Relaxed structures from a DFT study of a vacancy of S beside a vacancy of S in the same plane in free-standing monolayer 2H-WS2

They can include metastable forms and reference structures, such as a clean host or a free molecule. Learned potentials proposed many of the starting structures, and made any amorphous part.

A slab (S70W36, charge +2), relaxed in r2SCAN+rVV10:
106
Lattice="19.0199 0 0 -9.5099 16.4717 0 0 0 19" pbc="T T F"
S -0.021 1.808 7.791
S -1.612 4.565 7.791
S 3.166 1.846 7.948
S 15.877 1.844 7.903
S 1.576 4.568 7.92
S 0.013 7.306 7.948
S 6.34 1.844 8.047
S 12.697 1.842 8.037
S 14.266 4.595 7.972
S -3.192 7.309 7.957
S 12.663 7.318 8.048
S -4.765 10.062 8.032
S -1.579 10.073 8.007
S 1.598 10.056 8.047
S -6.347 12.802 8.032
S -3.165 12.812 8.028
S 0.016 12.817 8.042
S 9.501 12.795 8.048
S -7.945 15.54 7.958
S 7.944 15.545 7.973
S -4.744 15.555 8.007
S -1.571 15.565 8.042
S 4.776 15.563 8.037
S 9.517 1.842 8.066
S 4.738 4.586 8.061
S 7.916 4.582 8.087
S 11.092 4.581 8.067
S 3.173 7.298 8.061
S 6.331 7.314 8.096
S 9.497 7.317 8.091
S 4.758 10.052 8.087
S 7.917 10.053 8.092
S 11.082 10.056 8.068
S 3.186 12.809 8.066
S 6.345 12.803 8.067
S 1.602 15.564 8.054
W -1.513 2.785 9.346
W 1.47 2.699 9.421
W -0.096 5.411 9.421
W 3.137 0.016 9.518
W 0.008 0.088 9.458
W 15.917 0.053 9.537
W 14.346 2.774 9.537
W -3.088 5.451 9.458
W -1.585 8.196 9.518
W 6.333 0.001 9.588
W 9.521 0.005 9.612
W 12.713 0.017 9.599
W 4.713 2.74 9.582
W 7.918 2.741 9.627
W 11.123 2.749 9.616
W 3.1 5.448 9.594
W 6.315 5.478 9.645
W 9.513 5.486 9.645
W 12.711 5.485 9.598
W -4.743 8.22 9.578
W 1.561 8.199 9.582
W 4.733 8.218 9.646
W 11.101 8.23 9.632
W -6.34 10.979 9.605
W -3.164 10.971 9.578
W -0.001 10.971 9.588
W 3.165 10.974 9.627
W 6.34 10.983 9.645
W 9.509 10.987 9.632
W -7.931 13.742 9.578
W -4.759 13.733 9.578
W -1.582 13.726 9.593
W 1.597 13.731 9.612
W 4.774 13.746 9.616
W 7.938 13.752 9.598
W 7.915 8.228 9.658
S 16.074 1.958 11.033
S 1.334 4.429 11.039
S 3.02 1.834 11.059
S 12.769 1.858 11.138
S 14.406 4.575 11.087
S -3.109 7.23 11.071
S -0.07 7.185 11.059
S -4.734 10.049 11.144
S -1.586 10.015 11.118
S -6.343 12.835 11.144
S -3.174 12.807 11.14
S -4.797 15.578 11.118
S 4.826 15.616 11.138
S -7.971 15.652 11.071
S 7.997 15.676 11.087
S 6.296 1.82 11.155
S 9.527 1.829 11.175
S 4.68 4.542 11.163
S 7.914 4.56 11.197
S 11.139 4.57 11.177
S 3.105 7.269 11.163
S 6.315 7.305 11.209
S 9.52 7.315 11.203
S 12.718 7.308 11.161
S 1.556 10.03 11.155
S 4.738 10.061 11.197
S 7.927 10.074 11.203
S 11.11 10.072 11.182
S -0.003 12.802 11.156
S 3.179 12.823 11.175
S 6.358 12.849 11.177
S 9.52 12.847 11.162
S -1.593 15.556 11.156
S 1.612 15.57 11.165

A slab (S70W36, charge +1, net moment 1 μB), relaxed in r2SCAN+rVV10:
106
Lattice="19.0199 0 0 -9.5099 16.4717 0 0 0 19" pbc="T T F"
S -0.021 1.81 7.804
S -1.612 4.564 7.804
S 15.88 1.845 7.912
S 1.573 4.567 7.927
S 3.163 1.845 7.952
S 6.338 1.842 8.039
S 12.7 1.843 8.033
S 14.27 4.594 7.975
S -3.19 7.308 7.962
S 0.011 7.304 7.953
S 12.668 7.318 8.042
S -4.763 10.062 8.03
S -1.58 10.072 8.007
S 1.596 10.056 8.041
S -6.346 12.804 8.03
S -3.165 12.812 8.027
S 0.015 12.816 8.038
S 9.503 12.799 8.043
S -7.945 15.542 7.962
S 7.945 15.548 7.977
S -4.746 15.554 8.006
S -1.572 15.564 8.037
S 1.604 15.565 8.048
S 4.778 15.565 8.034
S 9.519 1.841 8.056
S 4.736 4.584 8.051
S 7.917 4.581 8.072
S 11.096 4.581 8.057
S 3.17 7.298 8.052
S 6.331 7.314 8.08
S 9.5 7.318 8.076
S 4.757 10.054 8.074
S 7.918 10.057 8.077
S 11.086 10.059 8.059
S 3.186 12.811 8.058
S 6.347 12.807 8.059
W 1.471 2.7 9.43
W -1.512 2.786 9.36
W -0.095 5.412 9.43
W 3.138 0.017 9.523
W 0.008 0.086 9.466
W 15.916 0.052 9.542
W 14.344 2.774 9.541
W -3.09 5.452 9.466
W -1.585 8.197 9.524
W 6.333 0.003 9.585
W 9.522 0.005 9.606
W 12.714 0.018 9.597
W 4.715 2.742 9.579
W 7.919 2.743 9.617
W 11.122 2.75 9.61
W 3.105 5.451 9.59
W 6.316 5.479 9.632
W 9.514 5.486 9.631
W 12.71 5.487 9.594
W -4.743 8.219 9.578
W 1.563 8.199 9.58
W 4.735 8.218 9.633
W 7.916 8.229 9.641
W 11.1 8.231 9.622
W -6.338 10.98 9.602
W -3.166 10.972 9.58
W 0 10.97 9.586
W 3.166 10.974 9.619
W 6.34 10.984 9.633
W 9.51 10.986 9.623
W -7.932 13.743 9.579
W -4.759 13.732 9.58
W -1.581 13.726 9.592
W 1.597 13.731 9.607
W 4.774 13.745 9.612
W 7.939 13.752 9.596
S 16.068 1.955 11.045
S 1.347 4.436 11.049
S 3.026 1.836 11.065
S 12.764 1.859 11.138
S 14.399 4.577 11.094
S -3.111 7.233 11.079
S -0.065 7.19 11.066
S -4.736 10.049 11.146
S -1.585 10.018 11.121
S -6.344 12.833 11.147
S -3.173 12.808 11.142
S -7.969 15.649 11.079
S -4.795 15.579 11.12
S 4.823 15.613 11.139
S 7.995 15.671 11.095
S 6.3 1.824 11.151
S 9.525 1.831 11.169
S 4.687 4.546 11.16
S 7.915 4.563 11.186
S 11.134 4.572 11.172
S 3.112 7.273 11.161
S 6.319 7.306 11.196
S 9.518 7.315 11.192
S 12.712 7.31 11.16
S 1.561 10.031 11.153
S 4.741 10.06 11.187
S 7.926 10.072 11.193
S 11.107 10.071 11.177
S -0.001 12.803 11.154
S 3.18 12.822 11.171
S 6.358 12.844 11.174
S 9.519 12.842 11.161
S -1.591 15.558 11.153
S 1.611 15.57 11.161

A slab (S70W36), relaxed in r2SCAN+rVV10:
106
Lattice="19.0199 0 0 -9.5099 16.4717 0 0 0 19" pbc="T T F"
S -0.021 1.81 7.797
S -1.612 4.565 7.797
S 3.165 1.846 7.949
S 15.878 1.844 7.907
S 1.575 4.568 7.925
S 0.012 7.306 7.95
S 6.34 1.844 8.039
S 12.696 1.842 8.03
S 4.739 4.586 8.049
S 14.267 4.595 7.97
S -3.191 7.31 7.956
S 3.172 7.3 8.05
S 12.664 7.319 8.039
S -4.764 10.062 8.026
S -1.58 10.075 8.004
S 1.598 10.056 8.039
S -6.346 12.803 8.027
S -3.165 12.813 8.025
S 0.015 12.816 8.039
S 9.502 12.796 8.04
S -7.944 15.541 7.956
S 7.945 15.546 7.971
S -4.744 15.554 8.004
S -1.572 15.565 8.039
S 1.602 15.565 8.049
S 4.775 15.562 8.03
S 9.517 1.842 8.058
S 7.917 4.582 8.074
S 11.093 4.582 8.056
S 6.332 7.315 8.082
S 9.498 7.317 8.077
S 4.758 10.053 8.075
S 7.917 10.056 8.077
S 11.084 10.059 8.058
S 3.185 12.809 8.059
S 6.346 12.804 8.057
W 1.47 2.7 9.426
W -1.511 2.786 9.352
W -0.095 5.411 9.426
W 3.138 0.017 9.52
W 0.008 0.086 9.459
W 15.915 0.051 9.536
W 14.343 2.774 9.535
W -3.091 5.452 9.458
W -1.585 8.198 9.52
W 6.332 0.005 9.586
W 9.521 0.006 9.609
W 12.714 0.018 9.596
W 4.715 2.744 9.579
W 7.918 2.744 9.62
W 11.121 2.752 9.611
W 3.107 5.452 9.587
W 6.316 5.48 9.635
W 9.513 5.487 9.635
W 12.71 5.49 9.592
W -4.744 8.217 9.575
W 1.565 8.199 9.579
W 4.735 8.217 9.635
W 7.917 8.23 9.645
W 11.098 8.231 9.623
W -6.338 10.981 9.601
W -3.168 10.972 9.579
W 0.002 10.969 9.587
W 3.167 10.973 9.621
W 6.339 10.984 9.636
W 9.509 10.983 9.624
W -7.934 13.743 9.576
W -4.761 13.731 9.579
W -1.581 13.727 9.593
W 1.597 13.731 9.61
W 4.775 13.743 9.612
W 7.941 13.75 9.593
S 16.068 1.954 11.04
S 1.351 4.439 11.048
S 3.025 1.837 11.063
S 12.766 1.861 11.137
S 14.4 4.577 11.092
S -3.112 7.232 11.077
S -0.065 7.189 11.064
S -4.737 10.047 11.147
S -1.586 10.016 11.119
S -6.346 12.834 11.147
S -3.175 12.807 11.143
S -7.971 15.649 11.077
S -4.797 15.579 11.119
S 4.826 15.614 11.138
S 7.995 15.671 11.093
S 6.297 1.826 11.156
S 9.526 1.833 11.173
S 4.685 4.548 11.165
S 7.914 4.565 11.192
S 11.136 4.574 11.176
S 3.112 7.272 11.166
S 6.318 7.306 11.203
S 9.518 7.316 11.198
S 12.712 7.31 11.162
S 1.561 10.029 11.156
S 4.742 10.059 11.193
S 7.926 10.073 11.199
S 11.107 10.071 11.179
S -0.001 12.801 11.156
S 3.181 12.821 11.174
S 6.361 12.845 11.177
S 9.519 12.842 11.163
S -1.593 15.559 11.156
S 1.613 15.572 11.164

A slab (S70W36), relaxed in HSE06:
106
Lattice="18.9535 0 0 -9.4768 16.4142 0 0 0 19" pbc="T T F"
S -0.022 1.804 7.805
S -1.607 4.55 7.805
S 15.824 1.84 7.909
S 1.57 4.554 7.927
S 3.154 1.843 7.95
S 6.317 1.839 8.038
S 12.651 1.837 8.029
S 14.217 4.582 7.972
S -3.182 7.284 7.957
S 0.014 7.281 7.951
S 12.62 7.295 8.041
S -4.748 10.028 8.026
S -1.575 10.04 8.003
S 1.592 10.022 8.039
S -6.325 12.76 8.026
S -3.154 12.769 8.024
S 0.015 12.772 8.037
S 9.468 12.753 8.041
S -7.919 15.488 7.957
S -4.728 15.501 8.003
S -1.567 15.512 8.037
S 1.595 15.511 8.047
S 4.758 15.508 8.029
S 7.918 15.493 7.973
S 9.483 1.837 8.057
S 4.723 4.572 8.05
S 7.889 4.568 8.075
S 11.054 4.568 8.057
S 3.162 7.276 8.051
S 6.31 7.291 8.083
S 9.465 7.293 8.078
S 4.742 10.019 8.075
S 7.889 10.021 8.078
S 11.045 10.024 8.058
S 3.173 12.765 8.057
S 6.324 12.76 8.057
W 1.468 2.694 9.424
W -1.508 2.777 9.354
W -0.093 5.395 9.424
W 3.127 0.018 9.515
W 0.006 0.085 9.457
W 15.858 0.051 9.532
W 14.291 2.765 9.531
W -3.082 5.435 9.456
W -1.58 8.17 9.515
W 6.309 0.006 9.58
W 9.487 0.007 9.603
W 12.669 0.019 9.59
W 4.699 2.737 9.575
W 7.89 2.736 9.616
W 11.081 2.743 9.605
W 3.097 5.436 9.584
W 6.294 5.463 9.631
W 9.48 5.469 9.631
W 12.665 5.472 9.589
W -4.728 8.189 9.571
W 1.56 8.172 9.575
W 4.719 8.19 9.631
W 7.89 8.203 9.642
W 11.059 8.204 9.62
W -6.317 10.943 9.597
W -3.157 10.935 9.573
W 0.001 10.932 9.581
W 3.156 10.936 9.616
W 6.317 10.947 9.631
W 9.476 10.947 9.62
W -7.907 13.696 9.571
W -4.744 13.684 9.573
W -1.577 13.68 9.587
W 1.591 13.684 9.603
W 4.758 13.696 9.606
W 7.912 13.704 9.589
S 16.003 1.944 11.034
S 1.355 4.43 11.041
S 3.016 1.831 11.056
S 6.276 1.82 11.146
S 12.719 1.855 11.127
S 14.347 4.562 11.085
S -3.101 7.21 11.07
S -0.065 7.168 11.056
S -4.721 10.013 11.137
S -1.581 9.982 11.109
S 1.555 9.996 11.146
S -6.324 12.79 11.137
S -3.165 12.763 11.132
S -0.001 12.758 11.145
S -4.781 15.525 11.108
S -1.588 15.505 11.145
S -7.942 15.594 11.069
S 4.807 15.559 11.127
S 7.965 15.616 11.085
S 9.492 1.827 11.163
S 4.67 4.533 11.157
S 7.887 4.55 11.184
S 11.097 4.559 11.167
S 3.102 7.249 11.158
S 6.297 7.283 11.195
S 9.485 7.292 11.19
S 12.668 7.286 11.154
S 4.725 10.026 11.184
S 7.899 10.039 11.19
S 11.068 10.038 11.171
S 3.169 12.778 11.163
S 6.337 12.802 11.167
S 9.485 12.799 11.154
S 1.607 15.518 11.153

A slab (S70W36, charge -1, net moment 1 μB), relaxed in r2SCAN+rVV10:
106
Lattice="19.0199 0 0 -9.5099 16.4717 0 0 0 19" pbc="T T F"
S -0.021 1.831 7.803
S -1.595 4.557 7.801
S 3.176 1.841 7.939
S 15.868 1.841 7.904
S 1.609 4.585 7.888
S 0.013 7.314 7.94
S 6.345 1.839 8.034
S 12.686 1.835 8.027
S 4.757 4.586 8.035
S 14.264 4.587 7.971
S -3.184 7.3 7.963
S 3.182 7.313 8.035
S 12.669 7.318 8.044
S -4.762 10.06 8.033
S -1.583 10.069 8.009
S 1.597 10.063 8.035
S -6.348 12.807 8.034
S -3.168 12.81 8.032
S 0.009 12.813 8.042
S 9.504 12.803 8.045
S -7.95 15.554 7.965
S -4.748 15.553 8.009
S -1.576 15.56 8.042
S 1.594 15.559 8.049
S 4.765 15.558 8.027
S 7.939 15.551 7.974
S 9.515 1.837 8.058
S 7.925 4.581 8.072
S 11.095 4.58 8.057
S 6.341 7.32 8.077
S 9.505 7.319 8.08
S 4.761 10.061 8.072
S 7.922 10.061 8.08
S 11.088 10.061 8.065
S 3.181 12.809 8.058
S 6.346 12.809 8.058
W 1.49 2.75 9.395
W -1.549 2.767 9.372
W -0.039 5.394 9.393
W 3.134 0.021 9.521
W 15.898 0.048 9.537
W -0.023 0.104 9.461
W 14.329 2.762 9.536
W -3.097 5.416 9.458
W -1.584 8.19 9.521
W 6.33 0.005 9.588
W 9.517 0.002 9.61
W 12.705 0.013 9.595
W 4.722 2.745 9.566
W 7.919 2.743 9.619
W 11.117 2.747 9.611
W 3.123 5.461 9.566
W 6.324 5.483 9.627
W 9.517 5.486 9.635
W 12.711 5.484 9.594
W -4.739 8.211 9.578
W 1.57 8.203 9.566
W 4.742 8.222 9.627
W 7.922 8.233 9.645
W 11.102 8.231 9.627
W -6.336 10.982 9.608
W -3.167 10.969 9.585
W 0.001 10.966 9.588
W 3.166 10.974 9.619
W 6.341 10.988 9.636
W 9.511 10.988 9.628
W -4.762 13.732 9.585
W -1.585 13.724 9.598
W 1.592 13.728 9.611
W 4.77 13.743 9.611
W -7.937 13.751 9.579
W 7.937 13.756 9.595
S 3.019 1.857 11.047
S -0.05 7.168 11.044
S 12.756 1.853 11.139
S 16.042 1.941 11.061
S 1.388 4.456 11.055
S 14.397 4.561 11.1
S -3.108 7.209 11.075
S -1.583 10.006 11.121
S -3.177 12.805 11.149
S -4.802 15.584 11.121
S 4.814 15.609 11.139
S -7.987 15.665 11.077
S 7.981 15.678 11.101
S 6.295 1.828 11.153
S 9.522 1.83 11.173
S 4.691 4.55 11.151
S 7.916 4.565 11.189
S 11.137 4.57 11.176
S 3.118 7.274 11.151
S 6.321 7.308 11.197
S 9.521 7.316 11.199
S 12.718 7.306 11.164
S -4.735 10.042 11.152
S 1.562 10.023 11.153
S 4.743 10.061 11.189
S 7.927 10.076 11.199
S 11.108 10.072 11.183
S -6.349 12.838 11.152
S -0.003 12.797 11.159
S 3.178 12.819 11.174
S 6.358 12.849 11.177
S 9.517 12.85 11.165
S -1.597 15.558 11.159
S 1.607 15.567 11.165

A slab (S70W36, charge -1, net moment 1 μB), relaxed in HSE06:
106
Lattice="18.9535 0 0 -9.4768 16.4142 0 0 0 19" pbc="T T F"
S -0.023 1.83 7.81
S -1.588 4.54 7.807
S 3.165 1.838 7.942
S 15.809 1.834 7.904
S 1.606 4.572 7.892
S 0.015 7.289 7.942
S 6.322 1.834 8.035
S 12.639 1.829 8.026
S 4.741 4.573 8.037
S 14.215 4.574 7.975
S -3.174 7.272 7.968
S 3.172 7.29 8.037
S 12.625 7.293 8.048
S -4.747 10.025 8.036
S -1.578 10.034 8.01
S 1.591 10.028 8.035
S -6.328 12.764 8.037
S -3.159 12.766 8.033
S 0.008 12.769 8.042
S 9.47 12.76 8.049
S -7.926 15.503 7.97
S -4.734 15.501 8.01
S -1.573 15.507 8.042
S 1.586 15.505 8.048
S 4.746 15.503 8.028
S 7.913 15.499 7.978
S 9.48 1.832 8.058
S 7.898 4.567 8.073
S 11.057 4.566 8.059
S 6.32 7.296 8.079
S 9.472 7.295 8.082
S 4.746 10.028 8.074
S 7.895 10.028 8.082
S 11.049 10.027 8.067
S 3.169 12.765 8.058
S 6.325 12.766 8.06
W 1.489 2.743 9.394
W -1.558 2.753 9.371
W -0.036 5.38 9.391
W 3.123 0.023 9.519
W 15.838 0.047 9.534
W -0.024 0.107 9.463
W 14.275 2.751 9.533
W -3.085 5.397 9.458
W -1.579 8.162 9.518
W 6.307 0.006 9.584
W 9.482 0.003 9.606
W 12.658 0.013 9.59
W 4.706 2.738 9.564
W 7.891 2.735 9.615
W 11.077 2.739 9.606
W 3.115 5.445 9.564
W 6.303 5.466 9.624
W 9.484 5.468 9.632
W 12.667 5.466 9.592
W -4.723 8.183 9.577
W 1.566 8.176 9.563
W 4.727 8.196 9.624
W 7.895 8.206 9.642
W 11.063 8.204 9.626
W -6.315 10.945 9.606
W -3.157 10.931 9.582
W 0 10.928 9.584
W 3.155 10.937 9.615
W 6.319 10.952 9.633
W 9.478 10.952 9.626
W -7.911 13.705 9.578
W -4.746 13.686 9.582
W -1.581 13.677 9.594
W 1.585 13.681 9.606
W 4.752 13.695 9.607
W 7.909 13.71 9.594
S 3.01 1.853 11.041
S 1.391 4.448 11.049
S -0.049 7.146 11.037
S 6.273 1.824 11.145
S 12.707 1.846 11.13
S 15.972 1.929 11.059
S 4.678 4.537 11.145
S 14.345 4.543 11.094
S -3.097 7.185 11.07
S 3.109 7.253 11.144
S -4.719 10.008 11.145
S -1.578 9.972 11.113
S 1.557 9.99 11.145
S -6.328 12.795 11.146
S -3.167 12.761 11.141
S -0.004 12.753 11.15
S -4.786 15.531 11.113
S -1.592 15.505 11.149
S -7.959 15.612 11.072
S 4.794 15.554 11.131
S 7.95 15.626 11.095
S 9.488 1.825 11.164
S 7.889 4.55 11.181
S 11.097 4.555 11.169
S 6.3 7.285 11.19
S 9.487 7.292 11.192
S 12.673 7.281 11.159
S 4.726 10.028 11.181
S 7.899 10.042 11.193
S 11.069 10.039 11.177
S 3.165 12.775 11.165
S 6.335 12.805 11.17
S 9.483 12.807 11.16
S 1.599 15.513 11.155

A slab (S70W36, charge -2), relaxed in r2SCAN+rVV10:
106
Lattice="19.0199 0 0 -9.5099 16.4717 0 0 0 19" pbc="T T F"
S -0.026 1.852 7.808
S -1.583 4.547 7.805
S 1.651 4.612 7.838
S 3.176 1.845 7.928
S 15.861 1.839 7.908
S 0.015 7.316 7.93
S 6.348 1.837 8.024
S 12.678 1.831 8.022
S 4.776 4.591 8.015
S 14.261 4.581 7.973
S -3.179 7.29 7.969
S 3.192 7.332 8.015
S 12.674 7.318 8.046
S -4.761 10.059 8.036
S -1.586 10.064 8.009
S 1.594 10.07 8.025
S -6.351 12.813 8.037
S -3.173 12.81 8.034
S 0.002 12.813 8.04
S 9.503 12.812 8.047
S -7.959 15.568 7.971
S -4.757 15.558 8.009
S -1.583 15.558 8.039
S 1.585 15.557 8.045
S 4.755 15.558 8.024
S 7.928 15.557 7.976
S 9.512 1.835 8.053
S 7.934 4.582 8.064
S 11.098 4.579 8.054
S 6.35 7.328 8.066
S 9.511 7.323 8.076
S 4.764 10.072 8.065
S 7.926 10.07 8.077
S 11.091 10.066 8.066
S 3.175 12.812 8.054
S 6.344 12.816 8.056
W -1.576 2.756 9.399
W 1.496 2.819 9.359
W 0.021 5.368 9.357
W 3.126 0.031 9.518
W 15.879 0.044 9.539
W -0.057 0.119 9.463
W 4.727 2.751 9.549
W 14.314 2.752 9.537
W -3.103 5.386 9.459
W 3.144 5.475 9.538
W -1.583 8.182 9.518
W 1.575 8.208 9.549
W 6.326 0.008 9.584
W 9.51 0.001 9.607
W 12.695 0.01 9.593
W 7.917 2.743 9.611
W 11.112 2.745 9.607
W 6.332 5.489 9.614
W 9.521 5.487 9.63
W 12.712 5.48 9.593
W -4.735 8.208 9.578
W 4.748 8.231 9.614
W 7.926 8.238 9.638
W 11.105 8.234 9.627
W -6.335 10.986 9.61
W -3.167 10.969 9.587
W -0.001 10.965 9.584
W 3.163 10.977 9.612
W 6.341 10.995 9.631
W 9.512 10.995 9.627
W -4.765 13.737 9.587
W -1.59 13.724 9.598
W 1.585 13.727 9.607
W 4.763 13.744 9.609
W -7.94 13.761 9.579
W 7.931 13.763 9.595
S 3.004 1.887 11.02
S -0.035 7.144 11.017
S 6.289 1.834 11.145
S 12.743 1.847 11.139
S 16.02 1.932 11.08
S 1.427 4.482 11.062
S 14.392 4.548 11.107
S 4.698 4.557 11.132
S -3.105 7.192 11.072
S 3.124 7.281 11.132
S -1.581 9.999 11.118
S 1.562 10.02 11.145
S -4.81 15.595 11.118
S 4.799 15.606 11.14
S -8.003 15.681 11.074
S 7.964 15.685 11.109
S 9.515 1.83 11.169
S 7.917 4.568 11.18
S 11.135 4.569 11.174
S 6.324 7.313 11.186
S 9.522 7.318 11.194
S 12.72 7.304 11.163
S -4.733 10.041 11.153
S 4.743 10.064 11.181
S 7.927 10.08 11.195
S 11.109 10.076 11.183
S -6.352 12.845 11.154
S -3.18 12.806 11.151
S -0.007 12.795 11.156
S 3.172 12.818 11.169
S 6.353 12.853 11.175
S 9.515 12.858 11.164
S -1.603 15.56 11.156
S 1.597 15.565 11.162

A slab (S70W36, charge -2, net moment 2 μB), relaxed in r2SCAN+rVV10:
106
Lattice="19.0199 0 0 -9.5099 16.4717 0 0 0 19" pbc="T T F"
S -0.016 1.797 7.798
S -1.621 4.577 7.798
S 3.173 1.833 7.941
S 15.905 1.861 7.94
S 1.602 4.583 7.887
S -3.192 7.35 7.928
S 0.006 7.321 7.94
S -7.91 15.521 7.928
S 6.346 1.838 8.039
S 12.702 1.84 8.039
S 4.746 4.58 8.044
S 14.236 4.578 7.954
S 3.171 7.308 8.044
S 12.658 7.32 8.029
S -4.762 10.073 8.016
S -1.576 10.084 8.001
S 1.596 10.065 8.038
S -6.336 12.799 8.017
S -3.156 12.818 8.024
S 0.019 12.822 8.047
S 9.5 12.791 8.029
S 7.914 15.528 7.954
S -4.734 15.553 8.001
S -1.565 15.565 8.047
S 4.776 15.569 8.039
S 9.519 1.837 8.067
S 7.915 4.576 8.079
S 11.083 4.574 8.057
S 6.327 7.312 8.083
S 9.492 7.312 8.077
S 4.752 10.055 8.079
S 7.91 10.052 8.077
S 11.083 10.057 8.051
S 3.182 12.814 8.067
S 6.334 12.8 8.056
S 1.605 15.567 8.062
W 0.011 0.03 9.417
W -1.439 2.829 9.383
W 1.46 2.753 9.399
W -0.054 5.377 9.398
W -3.138 5.482 9.417
W 3.139 0.003 9.509
W 15.92 0.05 9.54
W 14.344 2.779 9.54
W -1.597 8.206 9.509
W 6.336 0.003 9.59
W 9.524 0.005 9.621
W 12.717 0.02 9.609
W 4.717 2.737 9.569
W 7.918 2.739 9.626
W 11.122 2.749 9.617
W 3.108 5.453 9.572
W 6.313 5.477 9.635
W 9.51 5.483 9.637
W 12.701 5.487 9.581
W -4.746 8.227 9.557
W 1.561 8.205 9.568
W 4.731 8.217 9.635
W 7.913 8.227 9.645
W 11.095 8.231 9.616
W -6.337 10.981 9.593
W -3.166 10.977 9.575
W 0.002 10.974 9.589
W 3.163 10.976 9.626
W 6.335 10.983 9.637
W 9.507 10.981 9.616
W -7.927 13.737 9.557
W -4.755 13.73 9.575
W -1.579 13.728 9.6
W 1.598 13.734 9.621
W 4.773 13.746 9.617
W 7.934 13.745 9.58
S 3.004 1.845 11.038
S 16.099 1.973 11.044
S -0.069 7.167 11.037
S 12.773 1.865 11.145
S 1.356 4.442 11.07
S 14.398 4.592 11.084
S -3.125 7.236 11.064
S 12.714 7.312 11.147
S -4.738 10.047 11.137
S -1.588 10.014 11.114
S -6.346 12.833 11.137
S -3.176 12.806 11.145
S 9.521 12.843 11.147
S -7.974 15.636 11.065
S -4.8 15.577 11.114
S 4.833 15.618 11.145
S 8.007 15.662 11.083
S 6.291 1.824 11.158
S 9.526 1.834 11.182
S 4.678 4.541 11.157
S 7.911 4.563 11.194
S 11.137 4.576 11.176
S 3.103 7.269 11.156
S 6.314 7.304 11.202
S 9.518 7.317 11.195
S 1.556 10.025 11.158
S 4.738 10.058 11.194
S 7.927 10.073 11.195
S 11.107 10.072 11.17
S -0.001 12.801 11.164
S 3.183 12.822 11.182
S 6.363 12.845 11.176
S -1.593 15.558 11.164
S 1.616 15.573 11.177

A slab (S70W36, charge -2), relaxed in r2SCAN+rVV10:
106
Lattice="19.0199 0 0 -9.5099 16.4717 0 0 0 19" pbc="T T F"
S -0.003 1.749 7.763
S -1.656 4.611 7.763
S 3.189 1.823 7.935
S 0.004 7.339 7.935
S -3.213 7.374 7.923
S -7.9 15.49 7.923
S 12.72 1.855 8.049
S 15.941 1.882 7.953
S 1.529 4.542 7.957
S 14.235 4.6 7.965
S 12.644 7.326 8.044
S -4.769 10.081 8.02
S -1.573 10.11 7.991
S -6.333 12.79 8.02
S -3.146 12.824 8.021
S 0.035 12.833 8.05
S 9.498 12.776 8.044
S -4.709 15.543 7.991
S 7.932 15.517 7.965
S 4.797 15.577 8.049
S 6.347 1.846 8.058
S 9.528 1.849 8.083
S 4.702 4.577 8.087
S 7.896 4.58 8.11
S 11.075 4.582 8.077
S 3.147 7.272 8.087
S 6.306 7.3 8.124
S 9.476 7.31 8.106
S 4.745 10.036 8.11
S 7.9 10.04 8.106
S 1.603 10.063 8.057
S 11.073 10.052 8.069
S 3.196 12.815 8.083
S 6.337 12.789 8.077
S -1.548 15.574 8.05
S 1.625 15.578 8.073
W -1.348 2.881 9.328
W 0.07 0.024 9.409
W 1.463 2.578 9.43
W -3.113 5.537 9.409
W -0.205 5.466 9.429
W 15.95 0.056 9.54
W 14.365 2.802 9.54
W -1.599 8.239 9.502
W -6.342 16.456 9.502
W 6.346 -0.001 9.594
W 9.538 0.012 9.63
W 12.74 0.033 9.619
W 4.706 2.721 9.594
W 7.92 2.74 9.647
W 11.135 2.756 9.632
W 3.051 5.42 9.612
W 12.697 5.5 9.595
W -4.753 8.242 9.566
W 1.541 8.203 9.594
W 11.088 8.232 9.638
W -6.337 10.981 9.602
W -3.165 10.987 9.572
W 0.003 10.985 9.594
W 3.164 10.978 9.647
W 9.504 10.975 9.638
W -7.918 13.723 9.566
W -4.746 13.726 9.572
W -1.568 13.735 9.6
W 1.61 13.742 9.63
W 7.943 13.735 9.595
W 4.785 13.754 9.632
W 6.288 5.465 9.672
W 9.5 5.482 9.664
W 4.708 8.201 9.672
W 7.9 8.22 9.678
W 6.329 10.975 9.664
S 16.174 2.016 11.001
S 1.215 4.361 11.037
S 3.025 1.785 11.077
S 14.42 4.618 11.077
S -0.11 7.216 11.077
S -3.115 7.268 11.071
S -1.591 10.036 11.116
S -4.734 10.058 11.144
S -6.335 12.831 11.144
S -3.167 12.811 11.142
S -7.942 15.628 11.071
S -4.783 15.564 11.116
S 8.041 15.668 11.077
S 6.296 1.813 11.172
S 9.539 1.836 11.196
S 12.802 1.88 11.153
S 4.639 4.521 11.19
S 7.9 4.556 11.222
S 11.14 4.578 11.195
S 3.066 7.245 11.19
S 6.296 7.294 11.237
S 9.512 7.314 11.222
S 12.714 7.32 11.164
S 1.549 10.034 11.172
S 4.727 10.052 11.222
S 7.921 10.069 11.222
S 11.109 10.073 11.189
S 0.006 12.811 11.168
S 3.191 12.832 11.196
S 6.366 12.847 11.195
S 9.527 12.839 11.164
S -1.581 15.56 11.168
S 1.635 15.584 11.184
S 4.861 15.635 11.153
